Relaxed point defects in CuCdGaS3 (Cm)

Each is one defect in a periodic cell, named by the atoms that it adds and removes. Nearby atoms may have rearranged, and its site needn't be the most stable one. Unless it was free, the lattice is the bulk crystal's, which may come from another functional.

P in place of one S atom (Cd16Cu16Ga16PS47, atomic moments summing to 0.8 μB), relaxed in r2SCAN:
96
Lattice="4.7356 7.6942 -10.0347 -4.7356 7.6942 10.0347 10.4908 7.6942 4.9899" pbc="T T T"
S 7.524 9.606 -6.966
Ga 5.27 9.613 -6.88
S 4.588 7.694 -5.686
S 4.594 11.541 -5.695
S 11.031 13.466 -5.712
Cu 2.371 3.85 -5.018
S 1.93 5.77 -3.88
S 1.93 9.621 -3.88
S 8.37 11.542 -3.9
Cd 5.884 7.694 -3.456
Cd 5.892 11.519 -3.479
Cd 12.315 13.46 -3.472
S 5.182 5.767 -1.963
S 5.183 9.622 -1.963
S 11.621 11.537 -1.981
S 5.167 13.457 -2.011
S 11.618 15.391 -1.989
Ga 2.913 5.766 -1.862
Ga 2.914 9.621 -1.862
Ga 9.36 11.529 -1.885
Ga 2.894 13.484 -1.859
Ga 9.355 15.389 -1.889
S 2.239 3.84 -0.674
S 2.253 7.695 -0.67
S 8.666 9.618 -0.687
S 2.239 11.548 -0.674
S 8.704 13.457 -0.702
S 2.219 15.388 -0.667
S 8.706 17.324 -0.702
Cu 6.44 13.483 -0.07
Cu 0.008 3.849 -0.008
Cu 0.03 7.697 0.009
Cu 6.434 9.644 -0.012
Cu 0.009 11.543 -0.008
Cu 12.855 15.39 -0.029
P 6.003 15.391 1.029
S -0.438 1.925 1.129
S -0.423 5.772 1.134
S 5.993 7.697 1.112
S -0.424 9.62 1.135
S 5.989 11.585 1.127
S -0.438 13.466 1.13
Cd 3.498 3.815 1.576
Cd 3.517 7.695 1.57
Cd 9.944 9.623 1.555
Cd 3.498 11.573 1.575
Cd 9.942 13.495 1.572
Cd 3.604 15.388 1.586
Cd 9.943 17.289 1.572
S 2.819 5.765 3.05
S 9.234 7.697 3.039
S 2.818 9.625 3.05
S 9.24 11.548 3.038
S 9.24 19.235 3.038
Ga 6.973 7.693 3.133
S 2.788 13.476 3.068
Ga 6.958 15.391 3.081
S 9.253 15.392 3.083
Ga 0.55 5.765 3.154
Ga 0.549 9.619 3.155
Ga 6.974 11.566 3.164
Ga 0.534 13.467 3.156
Ga 6.975 19.215 3.164
S -0.132 7.693 4.338
S 6.296 9.619 4.32
S -0.141 11.539 4.34
S 6.305 13.465 4.347
S 6.306 17.317 4.348
Cu -2.365 3.848 5.016
Cu 4.07 5.771 4.997
Cu -2.36 7.696 5.017
Cu 4.071 9.624 4.996
Cu 4.073 13.47 4.993
Cu 4.073 17.314 4.993
S -2.809 5.771 6.147
S 3.635 7.698 6.129
S -2.808 9.62 6.148
S 3.634 11.547 6.133
S 3.625 15.391 6.137
Cd 1.158 7.694 6.562
Cd 7.579 9.628 6.561
Cd 1.156 11.564 6.556
Cd 7.589 13.477 6.563
Cd 7.588 17.307 6.564
S 0.433 9.625 8.025
Ga 4.625 11.557 8.148
S 6.886 11.551 8.052
S 6.877 15.391 8.064
Ga -1.84 9.598 8.177
Ga 4.611 15.39 8.154
S 3.93 13.468 9.347
Cu 1.707 9.605 9.965
Cu 1.696 13.445 10.023
S 1.254 11.502 11.163
Cd 5.208 13.467 11.589
Cu 5.756 15.389 15.018

Ca in place of one Ga atom (CaCd8Cu8Ga7S24, charge -1), loosely relaxed in r2SCAN:
48
Lattice="2.3678 7.6942 -5.0173 2.3678 -7.6942 -5.0173 -10.4908 0 -4.9899" pbc="T T T"
S -2.955 1.89 -11.95
Ga -5.211 -1.919 -11.859
S -2.955 -1.897 -11.948
Ga -5.211 1.912 -11.858
Ca 1.054 -0.003 -11.705
S -5.885 -3.874 -10.704
S -5.897 -0.003 -10.657
S -5.886 3.867 -10.704
Cu -8.093 -3.887 -10.021
Cu -1.756 -1.984 -9.99
Cu -1.755 1.98 -9.994
Cu -8.094 3.883 -10.02
S -8.529 -5.797 -8.864
S -8.538 -1.945 -8.925
S -2.107 -0.002 -8.916
S -8.537 1.941 -8.925
S -8.528 5.794 -8.865
S -2.174 -3.906 -8.848
S -2.175 3.899 -8.848
Cd -4.635 -3.921 -8.469
Cd -4.636 3.916 -8.469
Cd 1.869 -1.998 -8.408
Cd -4.573 -0.002 -8.446
Cd 1.868 1.997 -8.405
S -5.313 -1.964 -7.038
S 1.132 -0.002 -7.014
S -5.313 1.959 -7.037
S 1.107 -3.884 -6.935
Ga -7.573 -1.919 -6.904
Ga -1.141 -0.002 -6.883
Ga -7.573 1.912 -6.903
S 1.105 3.882 -6.932
Ga -1.171 -3.774 -6.831
Ga -1.173 3.769 -6.83
S -1.832 -1.859 -5.681
S -8.212 -0.004 -5.706
S -1.833 1.853 -5.68
S -1.902 -5.411 -5.451
S -1.905 5.404 -5.448
Cu -4.064 -1.951 -5.095
Cu 2.355 -0.003 -5.06
Cu -4.066 1.942 -5.092
Cu -10.417 0 -5.015
S -4.612 -0.005 -4.116
Cd -0.526 -1.918 -3.46
Cd -6.969 -0.004 -3.468
Cd -0.525 1.917 -3.462
S -1.05 0 -1.998

Ca in place of one Ga atom (CaCd8Cu8Ga7S24, charge +1), loosely relaxed in r2SCAN:
48
Lattice="2.3678 7.6942 -5.0173 2.3678 -7.6942 -5.0173 -10.4908 0 -4.9899" pbc="T T T"
Cu -5.411 0 -14.577
S -2.831 -1.89 -11.905
S -2.831 1.889 -11.904
Ga -5.138 -1.914 -11.771
Ga -5.139 1.913 -11.772
Ca -0.182 -0.001 -11.407
S -5.838 -3.838 -10.635
S -5.858 -0.001 -10.61
S -5.837 3.836 -10.635
Cu -8.054 -3.789 -9.99
Cu -8.098 0.001 -10.017
Cu -8.053 3.792 -9.99
Cu -1.666 -2.107 -9.907
Cu -1.663 2.11 -9.91
S -2.029 0.002 -8.987
S -8.418 -5.721 -8.809
S -2.114 -4.017 -8.829
S -2.112 4.019 -8.829
S -8.418 5.721 -8.809
Cd -4.55 -3.869 -8.416
Cd -4.496 0.001 -8.438
Cd -4.549 3.866 -8.415
Cd 1.974 -2.019 -8.335
Cd 1.973 2.024 -8.333
S -5.333 -1.923 -7.015
Ga -1.03 0.001 -6.961
S 1.232 0.001 -7.009
S -5.334 1.922 -7.013
S 1.195 -3.956 -6.913
Ga -7.6 -1.994 -6.934
Ga -7.601 1.992 -6.933
S 1.195 3.962 -6.912
Ga -1.07 -3.828 -6.831
Ga -1.07 3.83 -6.83
S -1.783 -1.865 -5.834
S -8.303 -0.001 -5.84
S -1.783 1.866 -5.834
S -1.791 -5.366 -5.357
S -1.793 5.366 -5.356
Cu -4.014 -1.903 -5.179
Cu -4.011 1.907 -5.179
S -4.055 0.001 -3.984
S 1.821 -1.903 -3.902
S 1.819 1.905 -3.902
Cd -0.707 -1.87 -3.518
Cd -7.429 0 -3.549
Cd -0.709 1.874 -3.516
S -2.342 0.001 -2.712

Ca in place of one Ga atom (CaCd8Cu8Ga7S24, charge +3), loosely relaxed in r2SCAN:
48
Lattice="2.3678 7.6942 -5.0173 2.3678 -7.6942 -5.0173 -10.4908 0 -4.9899" pbc="T T T"
S -2.959 -1.884 -12.117
S -3.058 1.95 -12.102
Ga -5.226 -1.893 -11.92
Ga -5.269 1.89 -11.915
S -5.945 -3.851 -10.795
S -5.904 -0.004 -10.705
S -5.935 3.825 -10.733
Ca 1.952 0.107 -10.606
Cu -1.747 -1.796 -10.193
Cu -1.919 1.948 -10.127
S -2.27 -3.634 -9.043
S -2.169 0.028 -8.959
S -8.451 -1.99 -8.929
S -8.456 1.923 -8.95
S -2.215 3.769 -8.86
S -8.639 5.818 -8.91
Cd -4.746 -3.799 -8.549
Cd -4.643 0.047 -8.464
Cd -4.708 3.793 -8.479
Cd 1.773 -2.289 -8.403
Cd 2.021 1.939 -7.721
Ga -1.252 -3.696 -7.037
S -5.314 -1.891 -6.996
S 1.052 -0.199 -7.04
S 0.981 -4.077 -6.921
Ga -7.574 -1.946 -6.856
Ga -1.22 -0.003 -6.907
Ga -7.549 1.906 -6.88
S -5.274 1.916 -6.873
S 1.012 3.967 -6.948
Ga -1.254 3.774 -6.816
S -2.226 -5.653 -6.221
S -1.86 -1.91 -5.702
S -1.892 1.835 -5.674
S -8.072 -0.008 -5.616
S -1.891 5.536 -5.571
Cu -3.975 -2.462 -5.341
Cu 2.342 -3.938 -5.058
Cu -10.278 -0.05 -5.071
Cu 2.355 -0.044 -5.093
Cu 2.346 3.906 -5.05
Cu -4.122 2.043 -4.86
S 1.814 -5.866 -3.945
Cd -0.435 -2.031 -3.597
Cd -0.455 1.884 -3.568
Cd -6.774 0.056 -3.43
S -4.359 0.812 -2.949
S -0.733 -0.08 -2.143

Ca in place of one Ga atom (CaCd8Cu8Ga7S24, atomic moments summing to 0.9 μB), loosely relaxed in r2SCAN:
48
Lattice="2.3678 7.6942 -5.0173 2.3678 -7.6942 -5.0173 -10.4908 0 -4.9899" pbc="T T T"
S -2.95 -1.901 -11.95
S -2.951 1.894 -11.951
Ga -5.209 -1.915 -11.852
Ga -5.21 1.904 -11.851
Ca 1.065 -0.002 -11.702
S -5.887 -3.869 -10.706
S -5.901 -0.006 -10.658
S -5.887 3.858 -10.707
Cu -8.102 -3.89 -10.023
Cu -1.757 -1.994 -9.99
Cu -1.756 1.992 -9.992
Cu -8.102 3.886 -10.021
S -8.526 -5.799 -8.862
S -8.531 -1.948 -8.922
S -2.107 -0.001 -8.915
S -8.531 1.944 -8.923
S -8.525 5.796 -8.861
S -2.178 -3.92 -8.837
S -2.178 3.916 -8.837
Cd -4.648 -3.919 -8.474
Cd -4.577 -0.003 -8.459
Cd -4.648 3.912 -8.474
Cd 1.873 -1.997 -8.405
Cd 1.873 1.995 -8.402
S -5.316 -1.96 -7.044
S 1.139 -0.001 -7.013
S -5.316 1.954 -7.045
S 1.112 -3.888 -6.938
Ga -7.579 -1.924 -6.895
Ga -1.127 -0.003 -6.888
Ga -7.579 1.914 -6.895
S 1.111 3.887 -6.937
Ga -1.158 -3.782 -6.819
Ga -1.158 3.778 -6.819
S -1.825 -1.857 -5.688
S -8.214 -0.005 -5.707
S -1.825 1.852 -5.688
S -1.901 -5.41 -5.444
S -1.903 5.405 -5.445
Cu -4.069 -1.949 -5.095
Cu 2.348 -0.003 -5.056
Cu -4.069 1.944 -5.097
Cu -10.431 -0.001 -5.02
S -4.627 -0.002 -4.129
Cd -0.517 -1.919 -3.465
Cd -6.995 -0.004 -3.466
Cd -0.517 1.919 -3.465
S -1.043 0.001 -2.008

Ca in place of one Ga atom (CaCd8Cu8Ga7S24, charge +2, atomic moments summing to 0.9 μB), relaxed in r2SCAN:
48
Lattice="2.3678 7.6942 -5.0173 2.3678 -7.6942 -5.0173 -10.4908 0 -4.9899" pbc="T T T"
Cu -5.46 0.005 -14.627
Cd -2.863 0.003 -13.563
S -2.836 -1.9 -11.913
S -2.837 1.905 -11.911
Ga -5.145 -1.921 -11.777
Ga -5.145 1.923 -11.775
Ca -0.211 -0.005 -11.44
S -5.833 -3.846 -10.646
S -5.846 0 -10.623
S -5.832 3.844 -10.642
Cu -8.052 -3.798 -10.005
Cu -8.088 -0.004 -10.02
Cu -8.051 3.802 -10
Cu -1.677 -2.124 -9.902
Cu -1.674 2.114 -9.903
S -2.013 -0.005 -8.992
S -8.639 -1.907 -8.9
S -8.634 1.909 -8.904
S -8.427 -5.719 -8.815
S -2.113 -4.042 -8.823
S -2.107 4.037 -8.828
S -8.425 5.725 -8.818
Cd -4.482 0.003 -8.466
Cd -4.558 -3.861 -8.426
Cd -4.551 3.866 -8.426
Cd 1.967 -2.019 -8.348
Cd 1.966 2.023 -8.343
S -5.309 -1.908 -7.012
Ga -1.001 -0.004 -6.972
S 1.254 0.001 -7.015
S -5.307 1.914 -7.011
S 1.204 -3.968 -6.927
Ga -7.581 -1.992 -6.929
Ga -7.579 1.99 -6.932
S 1.206 3.972 -6.924
Ga -1.057 -3.854 -6.823
Ga -1.054 3.85 -6.826
S -8.32 0 -5.869
S -1.748 -1.869 -5.843
S -1.747 1.865 -5.846
S -1.802 -5.387 -5.365
S -1.804 5.378 -5.367
Cu -3.979 -1.91 -5.168
Cu -3.973 1.916 -5.17
S -3.955 0.004 -3.984
Cd -0.662 -1.875 -3.527
Cd -0.658 1.878 -3.529
S -2.295 0.001 -2.693

Zn in place of one Ga atom (Cd8Cu8Ga7S24Zn, charge -1), relaxed in r2SCAN:
48
Lattice="2.3678 7.6942 -5.0173 2.3678 -7.6942 -5.0173 -10.4908 0 -4.9899" pbc="T T T"
S -2.956 -1.914 -11.96
S -2.956 1.908 -11.962
Ga -5.22 -1.926 -11.875
Ga -5.221 1.921 -11.875
S -5.892 -3.856 -10.673
S -5.897 -0.002 -10.666
S -5.892 3.851 -10.674
Cu -1.681 -1.938 -10.023
Cu -1.688 1.936 -10.028
S -8.565 -5.78 -8.873
S -2.133 -3.861 -8.878
S -8.566 -1.934 -8.884
S -2.127 -0.002 -8.891
S -8.564 1.928 -8.885
S -2.136 3.856 -8.878
S -8.565 5.775 -8.873
Cd 1.799 -1.942 -8.493
Cd 1.799 1.937 -8.492
Cd -4.599 -3.876 -8.446
Cd -4.596 -0.003 -8.442
Cd -4.601 3.872 -8.446
S 1.107 -3.847 -6.971
S -5.317 -1.939 -6.975
S 1.12 -0.003 -6.985
S -5.318 1.933 -6.976
S 1.107 3.841 -6.97
Ga -7.585 -1.921 -6.865
Ga -1.151 -0.003 -6.865
Ga -7.587 1.917 -6.865
Ga -1.171 -3.871 -6.838
Ga -1.172 3.864 -6.838
S -1.844 -5.734 -5.654
S -1.826 -1.918 -5.67
S -8.24 -0.003 -5.656
S -1.827 1.912 -5.671
S -1.843 5.727 -5.653
Cu 2.369 -3.86 -5.04
Cu -4.052 -1.917 -5.032
Cu -10.469 0 -5.014
Cu 2.362 -0.004 -5.037
Cu -4.055 1.913 -5.03
Cu 2.368 3.856 -5.039
S -4.5 -0.003 -3.902
Cd -0.562 -1.893 -3.419
Cd -6.916 -0.004 -3.431
Cd -0.56 1.888 -3.421
S -1.222 -0.002 -1.943
Zn -3.526 -0.001 -1.846

Zn in place of one Ga atom (Cd8Cu8Ga7S24Zn, charge +1), relaxed in r2SCAN:
48
Lattice="2.3678 7.6942 -5.0173 2.3678 -7.6942 -5.0173 -10.4908 0 -4.9899" pbc="T T T"
S -2.967 -1.917 -11.961
S -2.963 1.913 -11.956
Ga -5.233 -1.922 -11.851
Ga -5.229 1.923 -11.848
S -5.913 -3.852 -10.673
S -5.913 0.001 -10.665
S -5.911 3.854 -10.672
Cu -1.706 -1.941 -10.024
Cu -1.692 1.947 -10.021
S -8.572 -5.776 -8.857
S -2.156 -3.862 -8.867
S -8.576 -1.929 -8.872
S -2.149 0.005 -8.885
S -8.576 1.932 -8.873
S -2.154 3.871 -8.871
S -8.575 5.781 -8.86
Cd 1.784 -1.935 -8.49
Cd 1.787 1.939 -8.49
Cd -4.633 -3.872 -8.446
Cd -4.623 -0.004 -8.445
Cd -4.63 3.865 -8.446
S 1.101 -3.845 -6.973
S -5.331 -1.933 -6.975
S 1.114 0.002 -6.986
S -5.331 1.929 -6.976
S 1.103 3.848 -6.972
Ga -1.153 0.003 -6.859
Ga -1.173 -3.862 -6.822
Ga -7.598 -1.918 -6.845
Ga -7.599 1.92 -6.846
Ga -1.171 3.868 -6.826
S -1.852 -5.728 -5.656
S -1.842 -1.909 -5.675
S -8.261 0.002 -5.652
S -1.84 1.918 -5.677
S -1.86 5.729 -5.654
Cu 2.326 -3.856 -5.034
Cu -4.088 -1.904 -5.024
Cu 2.327 0.002 -5.033
Cu -4.086 1.916 -5.027
Cu 2.327 3.86 -5.034
S -4.524 0.007 -3.89
Cd -0.574 -1.891 -3.427
Cd -6.956 -0.003 -3.422
Cd -0.573 1.893 -3.425
S -1.238 0.001 -1.949
Zn -3.539 -0.007 -1.826
Cu -0.033 0.004 -0.026

Zn in place of one Ga atom (Cd8Cu8Ga7S24Zn, atomic moments summing to 0.9 μB), relaxed in r2SCAN:
48
Lattice="2.3678 7.6942 -5.0173 2.3678 -7.6942 -5.0173 -10.4908 0 -4.9899" pbc="T T T"
S -2.955 -1.921 -11.971
S -2.956 1.908 -11.973
Ga -5.222 -1.928 -11.878
Ga -5.223 1.916 -11.879
S -5.895 -3.858 -10.684
S -5.898 -0.007 -10.678
S -5.895 3.845 -10.684
Cu -1.681 -1.947 -10.032
Cu -1.688 1.94 -10.035
S -8.562 -5.786 -8.883
S -2.138 -3.871 -8.883
S -8.559 -1.938 -8.894
S -2.13 -0.004 -8.899
S -8.56 1.926 -8.894
S -2.138 3.864 -8.883
S -8.561 5.774 -8.882
Cd -4.614 -3.878 -8.46
Cd 1.804 -1.94 -8.497
Cd -4.605 -0.007 -8.461
Cd 1.803 1.933 -8.498
Cd -4.614 3.866 -8.46
S 1.11 -3.85 -6.984
S -5.32 -1.939 -6.989
S 1.119 -0.004 -6.993
S -5.321 1.927 -6.99
S 1.111 3.842 -6.984
Ga -7.59 -1.926 -6.867
Ga -1.147 -0.004 -6.87
Ga -7.592 1.914 -6.867
Ga -1.16 -3.878 -6.841
Ga -1.159 3.866 -6.841
S -1.84 -5.737 -5.661
S -1.82 -1.923 -5.683
S -8.243 -0.007 -5.664
S -1.821 1.913 -5.681
S -1.837 5.726 -5.663
Cu 2.356 -3.867 -5.05
Cu -4.061 -1.913 -5.039
Cu 2.353 -0.006 -5.047
Cu -4.062 1.906 -5.039
Cu 2.356 3.855 -5.049
S -4.506 -0.003 -3.904
Cd -0.551 -1.896 -3.431
Cd -6.936 -0.007 -3.437
Cd -0.551 1.889 -3.43
S -1.222 -0.003 -1.964
Zn -3.519 -0.004 -1.843
Cu 0.002 -0.005 -0.042

N in place of one S atom (Cd8Cu8Ga8NS23, charge +1), relaxed in r2SCAN:
48
Lattice="2.3678 7.6942 -5.0173 2.3678 -7.6942 -5.0173 -10.4908 0 -4.9899" pbc="T T T"
S -2.948 -1.838 -12.153
Ga -5.226 -1.87 -11.93
Ga -5.218 1.921 -11.883
S -2.969 1.892 -11.889
S -5.848 -3.818 -10.708
S -5.945 0.003 -10.718
S -5.926 3.835 -10.691
Cu -1.577 -1.414 -10.479
S 0.569 1.929 -10.344
Cu -8.079 -3.801 -10.073
Cu -8.133 -0.019 -9.982
Cu -1.706 1.905 -9.97
S -8.494 -5.744 -8.916
S -8.595 -1.931 -8.86
S -2.182 -0.05 -8.868
S -8.541 1.931 -8.889
S -2.211 3.859 -8.888
S -8.597 5.803 -8.918
Cd 1.775 -1.897 -8.565
S -2.235 -4.86 -8.542
Cd -4.667 0.003 -8.541
Cd -4.687 3.819 -8.467
Cd -4.687 -3.944 -8.445
Cd 1.979 1.924 -8.233
S -5.341 -1.927 -7.053
S 1.105 -3.82 -7.003
S -5.326 1.877 -6.993
Ga -1.222 -7.364 -6.931
S 1.138 -0.066 -6.942
Ga -1.105 -0.029 -6.899
Ga -7.602 1.907 -6.858
Ga -1.166 3.882 -6.91
S 1.089 3.891 -6.933
Ga -7.621 -1.935 -6.839
Ga -1.123 -4.012 -6.657
S -1.805 5.915 -5.839
S -1.806 -1.971 -5.698
S -1.776 1.889 -5.72
S -8.213 0.006 -5.615
Cu -3.957 -2.374 -5.394
Cu -3.912 1.443 -5.312
Cu 2.364 3.871 -5.015
Cd -6.715 0.169 -3.478
Cd -0.51 1.963 -3.478
Cd -0.574 -1.887 -3.407
N -4.604 1.047 -3.423
S -1.322 0.084 -2.007
Cu 0.01 0.014 -0.082

N in place of one S atom (Cd16Cu16Ga16NS47, charge -1), relaxed in r2SCAN:
96
Lattice="4.7356 7.6942 -10.0347 -4.7356 7.6942 10.0347 10.4908 7.6942 4.9899" pbc="T T T"
S 7.539 9.62 -6.966
Ga 5.266 9.613 -6.874
S 4.581 7.693 -5.676
S 4.584 11.541 -5.692
S 11.025 13.473 -5.695
S 1.834 5.776 -3.862
S 1.836 9.613 -3.862
S 8.364 11.535 -3.885
Cd 5.881 11.542 -3.455
Cd 12.298 13.467 -3.455
Cd 5.886 7.695 -3.447
S 5.146 5.773 -1.967
S 5.147 9.617 -1.966
S 11.599 11.537 -1.971
S 5.176 13.463 -1.956
S 11.596 15.39 -1.974
Ga 2.869 5.791 -1.876
Ga 2.87 9.598 -1.873
Ga 9.329 11.57 -1.844
Ga 2.902 13.463 -1.844
Ga 9.321 15.39 -1.847
S 2.225 3.852 -0.661
S 2.14 7.694 -0.683
S 8.657 9.617 -0.677
S 2.224 11.536 -0.66
S 8.702 13.477 -0.622
S 2.251 15.387 -0.629
S 8.703 17.301 -0.622
Cu 6.419 5.771 -0.019
Cu 6.42 9.618 -0.018
Cu 12.845 11.563 -0.014
Cu 6.458 13.473 -0.014
Cu 12.838 15.388 -0.011
Cu 6.459 17.308 -0.016
Cu 12.842 19.216 -0.016
S -0.449 1.924 1.137
S -0.447 5.824 1.079
S 5.958 7.694 1.12
S -0.448 9.565 1.08
S 5.991 11.543 1.128
S -0.449 13.465 1.137
S 6.051 15.391 1.145
Cd 3.464 7.693 1.533
Cd 3.513 3.851 1.574
Cd 9.941 9.648 1.558
Cd 3.514 11.538 1.574
Cd 3.592 15.389 1.611
Cd 9.861 13.718 1.805
Cd 9.863 17.061 1.804
S 9.231 7.695 3.027
S 9.231 11.56 3.04
N 9.113 15.39 2.982
S 9.231 19.218 3.039
Ga 0.51 5.777 3.115
S 2.786 5.777 3.055
Ga 6.96 7.695 3.138
Ga 0.512 9.611 3.114
S 2.787 9.611 3.054
S 2.804 13.463 3.068
Ga 7.261 15.392 3.09
Ga 6.967 11.551 3.161
Ga 0.531 13.467 3.16
Ga 6.968 19.226 3.161
S -0.141 7.694 4.341
S 6.289 9.61 4.339
S -0.15 11.54 4.343
S 6.334 13.49 4.305
S 6.334 17.288 4.306
Cu 10.195 15.393 4.631
Cu 4.054 5.769 5.003
Cu 4.054 9.616 5.002
Cu 10.473 11.551 4.996
Cu 4.111 13.463 4.992
Cu 4.111 17.31 4.992
Cu 10.471 19.226 4.996
S 3.627 11.544 6.148
S 3.629 15.386 6.133
S -2.806 5.771 6.162
S 3.619 7.693 6.15
S -2.805 9.618 6.162
Cd 7.572 13.456 6.544
Cd 7.571 17.323 6.546
Cd 1.143 7.695 6.578
Cd 7.563 9.618 6.578
Cd 1.145 11.542 6.581
S 0.44 9.62 8.078
S 6.864 11.547 8.062
S 6.87 15.388 8.051
Ga -1.834 9.617 8.191
Ga 4.594 11.511 8.187
Ga 4.604 15.384 8.161
S 3.92 13.461 9.359
Cu 8.121 15.389 10.005
S 1.254 11.541 11.163
Cd 5.205 13.436 11.593
Cu 5.756 15.39 15.015

N in place of one S atom (Cd16Cu16Ga16NS47, atomic moments summing to 0.9 μB), loosely relaxed in r2SCAN:
96
Lattice="4.7356 7.6942 -10.0347 -4.7356 7.6942 10.0347 10.4908 7.6942 4.9899" pbc="T T T"
S 7.537 9.621 -6.968
Ga 5.267 9.618 -6.88
S 4.577 7.693 -5.688
S 4.58 11.552 -5.7
S 11.024 13.47 -5.704
S 1.837 5.78 -3.863
S 1.838 9.607 -3.863
S 8.36 11.54 -3.882
Cd 5.875 7.695 -3.451
Cd 5.877 11.545 -3.458
Cd 12.288 13.465 -3.461
S 5.148 5.77 -1.973
S 5.15 9.621 -1.974
S 11.595 11.543 -1.965
S 5.172 13.462 -1.956
S 11.593 15.388 -1.977
Ga 2.876 5.791 -1.875
Ga 2.878 9.599 -1.873
Ga 9.318 15.388 -1.85
Ga 9.325 11.568 -1.841
Ga 2.899 13.464 -1.844
S 2.218 3.854 -0.665
S 2.154 7.695 -0.688
S 8.651 9.62 -0.674
S 2.218 11.534 -0.665
S 8.695 13.48 -0.623
S 2.249 15.387 -0.631
S 8.696 17.294 -0.621
Cu 6.416 5.766 -0.021
Cu 6.417 9.62 -0.021
Cu 12.841 11.564 -0.009
Cu 6.446 13.473 -0.014
Cu 12.834 15.386 -0.015
Cu 6.447 17.306 -0.014
Cu 12.838 19.212 -0.011
S -0.456 1.933 1.132
S -0.467 5.822 1.089
S 5.962 7.693 1.112
S -0.466 9.566 1.092
S 5.985 11.545 1.124
S -0.456 13.455 1.131
S 6.05 15.389 1.149
Cd 3.474 7.693 1.525
Cd 3.507 3.847 1.568
Cd 9.938 9.645 1.556
Cd 3.508 11.543 1.567
Cd 3.583 15.389 1.607
Cd 9.862 13.724 1.779
Cd 9.864 17.05 1.781
S 2.787 5.779 3.049
S 9.232 7.693 3.024
S 2.79 9.609 3.048
S 9.226 11.578 3.023
N 9.105 15.386 3.01
S 9.227 19.196 3.023
Ga 0.519 5.791 3.13
Ga 6.963 7.693 3.129
Ga 0.523 9.6 3.132
S 2.802 13.462 3.067
Ga 7.236 15.387 3.108
Ga 6.961 11.551 3.156
Ga 0.532 13.463 3.154
Ga 6.963 19.223 3.157
S 6.288 9.61 4.33
S -0.154 11.531 4.336
S 6.32 13.487 4.306
S 6.321 17.287 4.307
S -0.148 7.695 4.351
Cu 10.057 15.391 4.695
Cu 4.052 5.768 5.001
Cu 4.052 9.615 5.001
Cu 10.449 11.554 4.981
Cu 4.094 13.463 5.001
Cu 4.095 17.311 5
Cu 10.449 19.222 4.981
S 3.618 7.692 6.146
S 3.618 15.387 6.139
S -2.809 5.767 6.162
S -2.808 9.62 6.162
S 3.624 11.538 6.15
Cd 1.143 7.695 6.59
Cd 7.552 9.616 6.572
Cd 1.141 11.539 6.579
Cd 7.533 13.452 6.557
Cd 7.533 17.324 6.559
S 0.435 9.622 8.08
S 6.859 11.538 8.068
S 6.858 15.387 8.061
Ga -1.838 9.616 8.191
Ga 4.588 11.511 8.191
Ga 4.589 15.385 8.167
S 3.915 13.457 9.36
Cu 8.113 15.388 10.01
S 1.248 11.537 11.16
Cd 5.202 13.436 11.591
Cu 5.756 15.389 15.017

Cr in place of one Ga atom (Cd8CrCu8Ga7S24, charge +3, atomic moments summing to 1.7 μB), relaxed in r2SCAN:
48
Lattice="2.3678 7.6942 -5.0173 2.3678 -7.6942 -5.0173 -10.4908 0 -4.9899" pbc="T T T"
S -2.933 -1.928 -11.998
S -2.935 1.929 -12
Ga -5.201 -1.929 -11.878
Ga -5.202 1.928 -11.879
S -5.89 -3.836 -10.678
S -5.881 -0.001 -10.702
S -5.888 3.836 -10.677
Cu -1.691 -1.924 -10.048
Cu -1.696 1.917 -10.047
S -8.56 -5.75 -8.893
S -2.126 -3.845 -8.899
S -8.564 -1.899 -8.851
S -2.131 -0.003 -8.893
S -2.124 3.842 -8.9
S -8.554 5.746 -8.893
S -8.563 1.895 -8.848
Cd -4.614 -3.823 -8.45
Cd 1.828 -1.928 -8.479
Cd -4.616 0 -8.469
Cd 1.823 1.915 -8.474
Cd -4.61 3.824 -8.45
S 1.121 -3.844 -6.981
S 1.12 -0.009 -6.988
S 1.12 3.83 -6.975
Ga -1.145 -3.823 -6.871
S -5.311 -1.903 -6.94
Ga -1.149 -0.005 -6.864
S -5.309 1.903 -6.94
Ga -1.147 3.815 -6.87
Ga -7.575 -1.919 -6.81
Ga -7.574 1.918 -6.807
S -1.844 -5.769 -5.699
S -1.835 -1.921 -5.673
S -1.833 1.911 -5.672
S -1.838 5.766 -5.7
S -8.267 -0.001 -5.647
Cu 2.356 -3.809 -5.039
Cu -4.089 -1.909 -5
Cu 2.364 -0.002 -5.043
Cu -4.083 1.914 -5.004
Cu 2.361 3.803 -5.035
S -4.404 0.002 -3.798
Cd -0.557 -1.952 -3.452
Cd -6.968 0.001 -3.434
Cd -0.557 1.932 -3.449
S -1.326 -0.013 -1.94
Cr -3.537 0 -1.757
Cu -0.036 -0.002 -0.042

Cr in place of one Ga atom (Cd8CrCu8Ga7S24, charge +1, atomic moments summing to 1.7 μB), loosely relaxed in r2SCAN:
48
Lattice="2.3678 7.6942 -5.0173 2.3678 -7.6942 -5.0173 -10.4908 0 -4.9899" pbc="T T T"
S -2.94 -1.932 -11.992
S -2.94 1.924 -11.992
Ga -5.218 -1.921 -11.882
Ga -5.217 1.916 -11.882
S -5.893 -3.838 -10.677
S -5.889 -0.003 -10.684
S -5.891 3.831 -10.674
Cu -1.668 -1.932 -10.045
Cu -8.105 -0.003 -10.026
Cu -1.665 1.928 -10.046
Cu -8.111 3.834 -10.028
S -8.556 -5.769 -8.893
S -2.134 -3.844 -8.897
S -8.563 -1.92 -8.874
S -2.13 -0.001 -8.9
S -8.562 1.915 -8.874
S -2.131 3.839 -8.895
S -8.557 5.765 -8.893
Cd -4.622 -3.827 -8.451
Cd 1.83 -1.922 -8.463
Cd -4.615 -0.005 -8.462
Cd 1.831 1.92 -8.463
Cd -4.619 3.818 -8.447
S 1.12 -3.84 -6.972
S 1.121 -0.001 -6.973
S 1.122 3.836 -6.97
Ga -1.142 -3.8 -6.873
S -5.325 -1.908 -6.939
Ga -1.144 -0.002 -6.874
S -5.324 1.898 -6.938
Ga -1.14 3.797 -6.871
Ga -7.6 -1.931 -6.849
Ga -7.598 1.923 -6.849
S -1.831 -5.721 -5.69
S -1.832 -1.906 -5.661
S -8.266 -0.003 -5.661
S -1.829 1.902 -5.66
S -1.832 5.718 -5.689
Cu 2.375 -3.837 -5.04
Cu -4.079 -1.914 -4.998
Cu -4.074 1.909 -4.997
S -4.421 -0.002 -3.82
Cd -0.539 -1.929 -3.428
Cd -6.967 -0.004 -3.442
Cd -0.536 1.925 -3.426
S -1.336 -0.002 -1.953
Cr -3.588 -0.002 -1.746
Cu -0.025 -0.001 -0.054
